Relaxed structures from a DFT study of one Re atom on free-standing pristine monolayer 1H-WS2

They can include metastable forms and reference structures, such as a clean host or a free molecule. Learned potentials proposed many of the starting structures, and made any amorphous part.

A slab (ReS54W27, net moment 1 μB), relaxed in r2SCAN+rVV10:
82
Lattice="14.2655 8.2362 0 -14.2655 8.2362 0 0 0 17" pbc="T T F"
S -6.34 3.661 6.315
S -3.177 3.664 6.308
S -0.001 3.669 6.319
S 3.174 3.663 6.309
S 6.338 3.661 6.315
S -11.089 6.403 6.314
S -7.926 6.406 6.315
S -4.756 6.404 6.315
S -1.585 6.413 6.314
S 1.583 6.413 6.314
S 4.754 6.404 6.315
S 7.924 6.406 6.315
S 11.087 6.403 6.314
S -12.675 9.147 6.319
S -9.505 9.147 6.314
S -6.339 9.15 6.312
S 6.337 9.15 6.313
S 9.503 9.147 6.314
S 12.672 9.147 6.319
S -3.171 9.154 6.312
S -0.001 9.151 6.315
S 3.169 9.154 6.313
S -4.759 11.896 6.312
S -1.585 11.898 6.315
S 1.583 11.897 6.315
S 4.756 11.896 6.313
S -0.001 14.636 6.309
W -0.001 1.831 7.837
W -3.181 1.842 7.878
W 3.179 1.841 7.878
W -7.926 4.575 7.878
W -4.756 4.576 7.881
W -1.601 4.578 7.878
W 1.599 4.578 7.878
W 4.754 4.575 7.882
W 7.923 4.575 7.878
W -9.509 7.32 7.88
W -6.341 7.321 7.878
W -3.173 7.326 7.876
W -0.001 7.323 7.88
W 3.171 7.325 7.877
W 6.338 7.32 7.878
W 9.507 7.32 7.88
W -7.922 10.065 7.876
W -4.756 10.067 7.877
W -1.586 10.067 7.878
W 1.584 10.067 7.878
W 4.754 10.066 7.877
W 7.919 10.065 7.877
W -3.174 12.808 7.876
W -0.001 12.812 7.882
W 3.172 12.808 7.877
W -1.58 15.543 7.878
W 1.578 15.543 7.878
S -3.17 3.66 9.446
S 3.168 3.659 9.447
S -7.924 6.405 9.442
S -4.756 6.408 9.441
S -1.593 6.413 9.441
S 1.59 6.413 9.442
S 4.754 6.408 9.442
S 7.922 6.404 9.442
S -9.502 9.153 9.441
S -6.339 9.15 9.441
S -3.172 9.154 9.441
S -0.001 9.153 9.442
S 3.169 9.154 9.442
S 6.337 9.15 9.442
S 9.5 9.153 9.441
S -7.924 11.895 9.441
S -4.758 11.895 9.441
S -1.588 11.896 9.441
S 1.586 11.895 9.442
S 4.756 11.895 9.442
S 7.922 11.896 9.442
S -3.174 14.633 9.441
S -0.001 14.643 9.447
S 3.172 14.633 9.442
S -0.002 3.704 9.49
S -12.644 9.13 9.49
S 12.642 9.13 9.49
Re -0.001 1.831 10.692

A slab (ReS54W27, net moment 3 μB), relaxed in r2SCAN+rVV10:
82
Lattice="14.2655 8.2362 0 -14.2655 8.2362 0 0 0 17" pbc="T T F"
S -1.585 0.914 5.916
S 1.583 0.915 5.917
S -6.343 3.662 5.917
S -3.174 3.662 5.914
S -0.001 3.666 5.914
S 3.172 3.662 5.914
S 6.341 3.662 5.916
S -11.092 6.403 5.914
S -7.927 6.407 5.918
S -4.757 6.407 5.916
S -1.587 6.405 5.918
S 1.584 6.405 5.918
S 4.754 6.407 5.916
S 7.925 6.407 5.917
S 11.089 6.403 5.913
S -0.001 9.149 5.917
S -9.509 9.153 5.914
S -6.34 9.151 5.916
S -3.171 9.151 5.916
S 3.169 9.15 5.917
S 6.338 9.151 5.916
S 9.506 9.153 5.913
S -4.755 11.897 5.917
S -1.586 11.894 5.914
S 1.584 11.893 5.914
S 4.753 11.897 5.918
S -0.001 14.643 5.916
W -3.175 1.832 7.47
W -0.002 1.831 7.48
W 3.173 1.832 7.471
W -7.927 4.576 7.48
W -4.758 4.577 7.48
W -1.589 4.574 7.48
W 1.587 4.574 7.48
W 4.755 4.577 7.48
W 7.924 4.576 7.48
W -12.681 7.32 7.48
W -9.512 7.325 7.48
W -6.341 7.322 7.48
W -3.172 7.321 7.481
W -0.001 7.321 7.48
W 3.169 7.321 7.481
W 6.339 7.322 7.48
W 9.509 7.325 7.479
W 12.679 7.321 7.48
W -7.925 10.067 7.48
W -4.756 10.066 7.48
W -1.586 10.065 7.48
W 1.584 10.065 7.48
W 4.754 10.066 7.48
W 7.922 10.067 7.48
W -3.168 12.81 7.48
W -0.001 12.808 7.47
W 3.166 12.81 7.48
S -6.343 3.661 9.043
S -3.173 3.658 9.044
S -0.001 3.665 9.044
S 3.171 3.658 9.044
S 6.34 3.661 9.043
S -11.092 6.403 9.043
S -7.927 6.407 9.043
S -4.756 6.406 9.044
S -1.587 6.405 9.043
S 1.585 6.405 9.043
S 4.754 6.407 9.044
S 7.925 6.407 9.043
S 11.09 6.403 9.043
S -0.001 9.15 9.044
S -9.512 9.154 9.044
S -6.341 9.151 9.044
S -3.172 9.151 9.044
S 3.169 9.151 9.045
S 6.339 9.151 9.044
S 9.51 9.154 9.043
S -4.755 11.897 9.043
S -1.583 11.897 9.044
S 1.581 11.897 9.044
S 4.753 11.896 9.043
S 1.554 0.897 9.062
S 12.71 9.132 9.063
S -0.002 14.68 9.064
Re 0.003 16.466 11.087

A slab (ReS54W27, net moment 1 μB), relaxed in r2SCAN+rVV10:
82
Lattice="14.2655 8.2362 0 -14.2655 8.2362 0 0 0 17" pbc="T T F"
S 1.557 0.9 6.318
S -3.189 3.65 6.314
S -0.025 3.652 6.308
S 3.15 3.657 6.318
S 6.325 3.652 6.308
S -7.939 6.392 6.314
S -4.776 6.395 6.315
S -1.605 6.393 6.315
S 1.566 6.402 6.314
S 4.734 6.402 6.314
S 7.904 6.393 6.315
S 11.075 6.395 6.315
S -9.523 9.136 6.318
S -6.355 9.135 6.314
S -3.188 9.139 6.312
S -0.02 9.143 6.313
S 3.15 9.14 6.315
S 6.319 9.143 6.313
S 9.488 9.139 6.313
S 12.654 9.136 6.314
S -4.777 11.886 6.314
S -1.608 11.884 6.312
S 1.566 11.886 6.314
S 4.734 11.886 6.314
S 7.907 11.884 6.313
S -0.027 14.628 6.314
S 3.15 14.625 6.308
W 3.15 1.819 7.835
W -0.03 1.831 7.878
W -4.775 4.564 7.878
W -1.605 4.564 7.881
W 1.55 4.566 7.878
W 4.75 4.566 7.878
W 7.904 4.564 7.881
W -9.536 7.296 7.878
W -6.359 7.309 7.88
W -3.19 7.309 7.878
W -0.022 7.314 7.876
W 3.15 7.312 7.88
W 6.321 7.314 7.876
W 9.489 7.309 7.878
W 12.658 7.309 7.88
W -7.936 10.067 7.878
W -4.771 10.054 7.876
W -1.605 10.055 7.877
W 1.565 10.056 7.878
W 4.735 10.056 7.878
W 7.905 10.055 7.877
W 11.07 10.054 7.876
W -3.191 12.8 7.878
W -0.023 12.797 7.876
W 3.15 12.801 7.881
W 6.323 12.797 7.876
W 1.57 15.532 7.878
S -3.192 3.648 9.441
S -0.019 3.649 9.446
S 6.318 3.648 9.446
S -7.943 6.386 9.441
S -4.774 6.394 9.442
S -1.605 6.397 9.441
S 1.559 6.402 9.441
S 4.741 6.402 9.441
S 7.905 6.397 9.441
S 11.073 6.394 9.442
S -6.351 9.142 9.441
S -3.188 9.139 9.441
S -0.021 9.143 9.441
S 3.15 9.142 9.442
S 6.32 9.142 9.441
S 9.488 9.139 9.441
S 12.651 9.142 9.441
S -4.774 11.884 9.441
S -1.607 11.884 9.441
S 1.563 11.885 9.441
S 4.737 11.885 9.441
S 7.907 11.884 9.441
S -0.024 14.622 9.441
S 3.15 14.633 9.446
S 1.527 0.882 9.489
S 3.15 3.692 9.49
S -9.494 9.119 9.489
Re 3.15 1.818 10.692

A slab (ReS54W27, net moment 3 μB), relaxed in r2SCAN+rVV10:
82
Lattice="14.2655 8.2362 0 -14.2655 8.2362 0 0 0 17" pbc="T T F"
S 10.871 6.277 6.602
S -1.586 1.098 6.849
S -3.184 3.72 6.848
S -1.594 6.427 6.831
S 7.893 6.393 6.846
S -4.784 6.456 6.814
S -0.003 9.132 6.812
S 3.199 9.102 6.814
S 6.343 9.115 6.824
S -3.201 9.172 6.824
S 9.512 9.192 6.82
S -4.783 11.876 6.846
S -1.549 11.878 6.821
S 1.63 11.856 6.848
S 4.769 11.879 6.831
S 7.906 11.904 6.812
S 0.157 14.55 6.849
S 6.303 3.64 6.903
S 0.001 3.673 6.924
S 4.751 6.343 6.871
S -11.085 6.401 6.923
S -7.95 6.429 6.867
S 1.592 6.373 6.867
S -6.397 9.179 6.871
S 3.134 3.577 6.963
S -9.601 9.163 6.963
S 1.461 0.844 7.141
W 12.572 7.258 7.924
W 9.527 7.347 8.348
W -3.139 12.815 8.348
W -3.22 1.923 8.443
W -4.793 4.631 8.371
W -1.599 4.645 8.435
W 7.924 4.575 8.425
W -6.351 7.343 8.412
W -0.006 7.33 8.398
W 3.184 7.302 8.412
W 6.335 7.304 8.414
W -3.187 7.352 8.385
W 1.614 10.006 8.372
W 4.773 10.038 8.385
W -4.773 10.072 8.414
W -1.591 10.058 8.38
W 7.914 10.066 8.379
W 0.055 12.724 8.444
W 3.223 12.765 8.435
W 6.344 12.803 8.398
W 1.575 4.593 8.484
W 4.737 4.551 8.479
W -9.501 7.305 8.483
W -7.956 10.064 8.479
W 3.104 1.793 8.577
W -0.125 2.001 8.648
W 1.671 15.364 8.647
S 11.3 6.525 9.818
S -6.341 3.66 9.946
Re 13.498 7.793 9.943
S -0.001 9.152 9.946
S 9.484 9.159 9.947
S -1.592 11.871 9.948
S 6.355 3.67 10.026
S -3.261 3.796 9.961
S -7.882 6.381 9.992
S -4.765 6.441 9.955
S 4.761 6.408 10.001
S 7.971 6.427 9.953
S -1.611 6.477 9.973
S 1.584 6.457 9.992
S 3.195 9.126 9.955
S 6.35 9.142 9.958
S -6.336 9.156 10.001
S -3.174 9.166 9.958
S 1.657 11.75 9.961
S 4.803 11.839 9.973
S -4.715 11.927 9.953
S 3.148 3.668 10.079
S -0.02 3.86 10.097
S -9.515 9.13 10.079
S 3.332 14.526 10.096
S 1.437 0.829 10.192
S -1.767 1.54 10.397
S 0.451 14.174 10.398

A slab (ReS54W27, net moment 3 μB), relaxed in r2SCAN+rVV10:
82
Lattice="14.2655 8.2362 0 -14.2655 8.2362 0 0 0 17" pbc="T T F"
S 7.691 6.249 6.842
S -1.569 1.166 6.9
S 3.141 3.628 6.933
S 0.022 3.838 6.874
S -3.148 3.869 6.859
S -10.863 6.271 6.857
S 10.884 6.296 6.899
S -7.833 6.358 6.929
S 4.683 6.364 6.928
S -4.731 6.46 6.928
S -1.564 6.518 6.925
S 1.589 6.458 6.929
S -9.515 9.095 6.931
S -6.35 9.134 6.925
S 3.208 9.145 6.927
S 6.384 9.099 6.936
S -3.164 9.194 6.934
S 0.027 9.2 6.933
S -8.008 11.808 6.926
S 4.857 11.82 6.928
S -4.818 11.85 6.937
S -1.576 11.919 6.944
S 1.664 11.868 6.938
S 7.991 11.852 6.938
S 0.212 14.564 6.904
S -12.683 9.081 7.003
S 9.603 9.056 7.01
W 0.018 2.139 8.5
W -3.143 2.203 8.5
W 4.704 4.529 8.5
W -4.728 4.643 8.5
W 1.594 4.636 8.5
W -1.562 4.714 8.5
W 9.133 7.02 8.5
W 6.259 7.25 8.5
W -9.411 7.252 8.5
W -6.306 7.325 8.5
W 3.16 7.331 8.5
W -3.155 7.382 8.5
W 0.019 7.387 8.5
W 11.44 7.927 8.501
W -11.085 10.032 8.5
W -7.952 10.004 8.5
W 4.812 10.013 8.5
W 7.969 10.016 8.5
W -4.785 10.051 8.5
W -1.569 10.1 8.5
W 1.641 10.063 8.5
W -6.465 12.725 8.5
W -3.214 12.736 8.5
W 3.307 12.743 8.5
W 0.059 12.762 8.5
W 6.42 12.761 8.5
W 1.936 15.301 8.5
Re -0.44 16.112 8.5
S -12.683 9.081 9.997
S 9.603 9.056 9.991
S -1.569 1.167 10.101
S 3.141 3.628 10.067
S 0.022 3.838 10.125
S -3.148 3.87 10.141
S -10.863 6.271 10.142
S 10.883 6.296 10.101
S -7.833 6.358 10.07
S 4.683 6.364 10.071
S -4.731 6.461 10.072
S -1.564 6.518 10.074
S 1.589 6.459 10.071
S -9.515 9.095 10.068
S -6.351 9.134 10.074
S 3.208 9.145 10.073
S 6.384 9.099 10.064
S -3.164 9.194 10.066
S 0.027 9.199 10.067
S -8.008 11.808 10.074
S -4.818 11.85 10.063
S 4.857 11.82 10.072
S -1.576 11.918 10.056
S 1.664 11.868 10.061
S 7.991 11.852 10.062
S 0.213 14.564 10.096
S 7.691 6.249 10.158

A slab (ReS54W27, net moment 3 μB), relaxed in r2SCAN+rVV10:
82
Lattice="14.2655 8.2362 0 -14.2655 8.2362 0 0 0 17" pbc="T T F"
S 3.19 3.653 5.947
S -0.014 3.764 5.862
S 1.604 6.446 5.941
S 11.025 6.379 5.895
S -12.636 9.125 5.926
S 12.709 9.129 5.924
S -1.576 11.885 5.947
S 0.017 14.615 5.946
S -3.162 3.6 6.006
S -6.323 3.652 6.018
S -7.931 6.396 6.015
S -4.76 6.377 6
S -1.599 6.428 5.954
S 4.771 6.414 5.97
S 7.918 6.409 5.972
S -9.518 9.147 5.998
S -6.354 9.126 5.99
S -3.181 9.143 5.966
S 0.012 9.165 5.959
S 3.196 9.171 5.981
S 6.373 9.164 6
S 9.574 9.173 6.017
S -7.926 11.88 5.972
S -4.778 11.872 5.954
S 1.603 11.895 5.981
S 4.771 11.903 6.011
S 3.165 14.64 6.011
W 0.057 1.915 7.386
W 3.145 1.842 7.533
W -1.58 4.589 7.505
W 1.597 4.603 7.478
W 4.759 4.576 7.527
W -3.17 7.321 7.538
W 0.005 7.332 7.511
W 3.181 7.332 7.528
W 6.349 7.321 7.546
W 9.517 7.312 7.529
W -4.762 10.056 7.534
W -1.586 10.063 7.519
W 1.593 10.069 7.54
W -6.344 12.805 7.529
W -3.181 12.796 7.494
W 0 12.8 7.524
W -1.625 15.481 7.454
W 1.55 15.564 7.547
W -3.039 1.767 7.586
W -4.729 4.549 7.571
W -7.913 4.57 7.581
W -9.522 7.322 7.573
W -6.338 7.307 7.567
W -7.931 10.062 7.554
W 4.775 10.068 7.563
W 7.963 10.061 7.573
W 3.168 12.808 7.567
S 0.014 3.691 9.022
S -6.313 3.648 9.141
S -3.095 3.619 9.114
S 3.154 3.684 9.075
S 6.338 3.666 9.101
S -7.927 6.408 9.137
S -4.733 6.394 9.122
S -1.573 6.409 9.08
S 1.587 6.409 9.07
S 4.756 6.404 9.096
S 7.934 6.397 9.098
S -6.338 9.149 9.115
S -0.003 9.149 9.087
S 3.175 9.148 9.107
S 6.365 9.141 9.125
S 9.589 9.128 9.115
S -9.538 9.168 9.116
S -3.167 9.153 9.094
S -4.752 11.893 9.083
S -1.598 11.891 9.075
S 1.569 11.895 9.112
S 4.757 11.892 9.134
S -3.18 14.608 9.061
S 3.142 14.647 9.122
S -0.068 14.684 9.118
S 1.493 0.907 9.151
Re -0.93 0.645 9.368
S 12.232 9.216 11.138

A slab (ReS54W27, net moment 1 μB), relaxed in r2SCAN+rVV10:
82
Lattice="14.2655 8.2362 0 -14.2655 8.2362 0 0 0 17" pbc="T T F"
S 1.969 1.284 6.443
S -0.129 14.126 6.446
Re -13.673 7.895 7.066
S -1.429 0.824 7.278
S -3.161 3.646 7.342
S -6.357 3.669 7.317
S 3.187 3.744 7.318
S 6.344 3.682 7.328
S -7.965 6.423 7.322
S -4.766 6.404 7.323
S -1.594 6.384 7.344
S 1.568 6.412 7.334
S 4.756 6.431 7.333
S 7.939 6.423 7.344
S -3.192 9.136 7.333
S -0.017 9.136 7.328
S 9.526 9.149 7.342
S -9.484 9.163 7.308
S -6.346 9.16 7.323
S 3.159 9.151 7.323
S 6.335 9.161 7.323
S -1.65 11.839 7.317
S -4.769 11.908 7.334
S 1.588 11.867 7.308
S 4.72 11.922 7.322
S -0.011 3.602 7.395
S 11.14 6.444 7.396
S -11.245 6.492 7.414
W 3.129 1.849 8.784
W -0.038 12.837 8.783
W -3.159 1.822 8.909
W -7.948 4.588 8.879
W -4.771 4.574 8.884
W -1.596 4.566 8.923
W 1.583 4.582 8.894
W 4.764 4.601 8.892
W 7.921 4.588 8.903
W -9.544 7.348 8.895
W -6.357 7.326 8.88
W -3.186 7.312 8.897
W -0.014 7.318 8.903
W 3.159 7.331 8.895
W 6.339 7.338 8.897
W 9.512 7.335 8.923
W -1.603 10.045 8.892
W -7.927 10.083 8.885
W -4.77 10.069 8.895
W 1.569 10.059 8.885
W 4.742 10.078 8.88
W 7.918 10.08 8.884
W -3.177 12.81 8.894
W 3.13 12.827 8.895
W -0.06 1.801 9.009
W 12.676 7.386 9.01
W -12.725 7.345 9.174
S 3.171 3.642 10.415
S -6.363 3.673 10.445
S -7.941 6.422 10.44
S -4.78 6.402 10.449
S -9.559 9.193 10.409
S 6.33 9.173 10.449
S -1.569 11.904 10.415
S 1.524 11.917 10.408
S 4.732 11.902 10.44
S -1.634 0.943 10.549
S 1.612 1.008 10.519
S -3.201 3.651 10.464
S 0.001 3.688 10.502
S 6.333 3.668 10.462
S -1.603 6.408 10.47
S 1.581 6.411 10.462
S 4.749 6.424 10.46
S 7.913 6.419 10.47
S 11.071 6.391 10.503
S -3.19 9.146 10.46
S -6.359 9.15 10.451
S -0.011 9.152 10.461
S 3.161 9.167 10.451
S 9.502 9.182 10.464
S -4.762 11.897 10.462
S -0.067 14.57 10.52
S -11.011 6.357 10.557

A slab (ReS54W27, net moment 3 μB), relaxed in r2SCAN+rVV10:
82
Lattice="14.2655 8.2362 0 -14.2655 8.2362 0 0 0 17" pbc="T T F"
S 0.027 4.12 6.543
S 3.236 3.722 6.776
S 1.623 6.612 6.805
S -12.539 9.093 6.789
S -1.479 1.137 6.86
S -3.159 3.607 6.918
S -7.876 6.352 6.904
S -4.732 6.373 6.913
S -1.617 6.543 6.858
S 4.764 6.45 6.866
S -9.455 9.119 6.852
S -6.338 9.094 6.912
S 6.368 9.147 6.929
S 3.181 9.246 6.906
S -0.018 9.25 6.932
S 7.968 11.845 6.937
S -7.911 11.868 6.895
S 4.78 11.885 6.936
S 3.272 14.549 6.859
S 7.895 6.366 6.983
S 9.557 9.048 7.024
S -3.184 9.177 6.951
S -4.815 11.818 6.987
S 1.527 11.962 6.998
S -1.637 11.915 7.067
S -3.308 14.489 7.103
S -0.12 14.73 7.181
W 0.218 2.377 8.047
W 3.212 1.868 8.339
W -1.535 4.681 8.349
W 1.648 4.758 8.304
W 4.748 4.593 8.406
W 0.01 7.391 8.431
W 3.182 7.397 8.43
W -4.707 4.547 8.481
W -12.405 7.197 8.506
W -9.46 7.284 8.457
W -6.321 7.27 8.477
W -3.179 7.337 8.48
W 6.292 7.313 8.487
W -7.933 10.025 8.456
W -4.812 9.988 8.525
W 7.942 10.026 8.517
W 11.139 9.999 8.542
W 1.593 10.103 8.509
W 4.781 10.07 8.492
W -6.409 12.75 8.529
W 3.207 12.798 8.523
W 6.381 12.78 8.49
W 9.399 7.213 8.644
W -1.608 10.057 8.554
W -0.028 12.791 8.645
Re -0.312 0.19 8.661
W -3.328 12.644 8.662
W -2.054 15.05 8.966
S 1.567 1.001 9.921
S 3.139 3.704 9.907
S 0.081 3.815 9.868
S 6.241 3.614 10.03
S -3.055 3.654 9.997
S -7.889 6.375 10.042
S -4.728 6.366 10.047
S -1.558 6.429 9.989
S 4.696 6.399 10.008
S 1.608 6.473 9.97
S -9.553 9.158 9.978
S 3.189 9.168 10.048
S -6.291 3.639 10.056
S 7.742 6.341 10.114
S -10.941 6.363 10.128
S -6.402 9.07 10.058
S -3.2 9.102 10.092
S 0.02 9.142 10.065
S 6.334 9.133 10.065
S 9.481 9.133 10.112
S 1.617 11.878 10.122
S 4.804 11.874 10.068
S -4.935 11.721 10.153
S -1.623 11.802 10.189
S 0.084 14.613 10.234
S 12.403 8.854 10.326
S -3.632 14.324 10.457

A slab (ReS54W27, net moment 3 μB), relaxed in r2SCAN+rVV10:
82
Lattice="14.2655 8.2362 0 -14.2655 8.2362 0 0 0 17" pbc="T T F"
S 1.851 1.257 5.862
Re -13.257 8.704 7.632
S 0.025 14.711 7.849
S -1.529 0.939 7.881
S 3.096 3.59 7.884
S -3.183 3.66 7.924
S -0.038 3.672 7.938
S -7.943 6.379 7.919
S -4.77 6.388 7.905
S -1.604 6.391 7.916
S 1.559 6.389 7.901
S 4.72 6.376 7.875
S 7.906 6.392 7.866
S 11.1 6.414 7.878
S -9.597 9.093 7.885
S -6.376 9.125 7.878
S -3.187 9.137 7.884
S -0.008 9.137 7.898
S 3.154 9.138 7.904
S 6.32 9.135 7.892
S 9.502 9.152 7.887
S -7.964 11.865 7.858
S -4.767 11.884 7.862
S -1.571 11.898 7.884
S 1.6 11.885 7.924
S 4.742 11.88 7.929
S 7.91 11.886 7.912
S 3.175 14.6 7.977
W 4.717 4.532 9.426
W 6.317 7.289 9.437
W 9.494 7.311 9.433
W -11.23 9.97 9.413
W -7.975 10.043 9.428
W -4.782 10.058 9.433
W -1.601 10.06 9.446
W -6.365 12.79 9.418
W -3.177 12.807 9.427
W -0.061 1.89 9.545
W -4.772 4.565 9.48
W -1.608 4.58 9.505
W 1.56 4.561 9.47
W -9.516 7.296 9.495
W -6.355 7.308 9.462
W -3.19 7.319 9.465
W -0.018 7.314 9.471
W 3.152 7.299 9.454
W 12.69 7.334 9.453
W 1.57 10.049 9.473
W 4.745 10.037 9.472
W 7.909 10.044 9.46
W 11.071 10.058 9.475
W 0.008 12.813 9.467
W 3.174 12.773 9.521
W 6.333 12.788 9.488
W 1.615 15.451 9.614
S 3.143 3.581 10.982
S -7.914 6.393 11.045
S -4.771 6.406 11.033
S -1.609 6.425 11.045
S 1.578 6.396 11.027
S 4.736 6.357 10.999
S 7.908 6.375 10.989
S 11.082 6.398 10.989
S -0.028 9.146 11.027
S 3.155 9.119 11.03
S 6.33 9.105 11.018
S 9.486 9.122 11.019
S -9.581 9.161 10.994
S -6.377 9.156 11
S -3.199 9.162 11.009
S -7.955 11.872 10.982
S -4.775 11.893 10.985
S -1.599 11.891 11.002
S 7.917 11.866 11.04
S 1.537 0.887 11.074
S -3.199 3.645 11.052
S -0.002 3.721 11.105
S 12.635 9.136 11.054
S 4.767 11.846 11.059
S 1.554 11.869 11.053
S -0.06 14.603 11.073
S 3.252 14.589 11.138

A slab (ReS54W27, net moment 3 μB), relaxed in r2SCAN+rVV10:
82
Lattice="14.2655 8.2362 0 -14.2655 8.2362 0 0 0 17" pbc="T T F"
S -3.188 3.638 5.948
S 0.008 3.715 5.895
S -12.718 9.117 5.924
S 12.644 9.13 5.946
S 4.777 11.84 5.941
S 1.564 11.863 5.947
S -0.049 14.597 5.927
S 3.262 14.583 5.862
S 3.153 3.575 6.017
S -7.903 6.387 5.954
S -4.761 6.399 5.966
S -1.599 6.418 5.954
S 1.588 6.39 5.972
S 4.746 6.352 6.001
S 7.919 6.369 6.011
S -6.367 9.149 6
S -0.018 9.14 5.973
S 3.166 9.113 5.97
S 6.34 9.099 5.982
S 9.496 9.116 5.981
S -9.571 9.155 6.006
S -3.189 9.156 5.991
S -7.944 11.866 6.018
S -4.764 11.887 6.015
S -1.588 11.885 5.998
S 7.927 11.86 5.959
S -3.173 14.628 6.012
W 1.626 15.445 7.387
W -0.05 1.883 7.453
W -4.762 4.559 7.52
W -1.597 4.573 7.494
W 1.57 4.554 7.529
W -9.505 7.29 7.505
W -6.344 7.301 7.538
W -3.18 7.312 7.534
W -0.008 7.308 7.529
W 3.162 7.293 7.546
W 1.58 10.043 7.527
W 4.755 10.031 7.528
W 7.92 10.038 7.54
W 11.081 10.052 7.525
W 0.018 12.808 7.533
W 3.184 12.767 7.479
W 6.343 12.782 7.512
W -1.565 15.564 7.548
W 4.728 4.526 7.573
W 6.328 7.283 7.563
W 9.504 7.305 7.567
W -11.219 9.964 7.586
W -7.965 10.037 7.572
W -4.772 10.052 7.567
W -1.59 10.054 7.554
W -6.355 12.784 7.581
W -3.167 12.801 7.573
S 3.186 14.594 9.023
S -1.517 0.933 9.119
S 3.107 3.584 9.115
S -3.173 3.654 9.076
S -0.028 3.666 9.061
S -7.932 6.373 9.081
S -4.759 6.382 9.094
S -1.593 6.385 9.083
S 1.569 6.383 9.098
S 4.73 6.37 9.125
S 7.916 6.386 9.134
S -9.587 9.087 9.114
S -6.365 9.118 9.122
S -3.176 9.13 9.115
S 0.002 9.131 9.102
S 3.164 9.132 9.096
S 6.331 9.129 9.108
S 9.513 9.146 9.113
S -7.953 11.859 9.141
S -4.756 11.878 9.138
S -1.561 11.892 9.116
S 1.61 11.879 9.076
S 4.753 11.874 9.071
S 7.921 11.881 9.088
S -3.155 14.644 9.122
S 0.036 14.705 9.151
Re -13.247 8.699 9.368
S 1.863 1.25 11.138
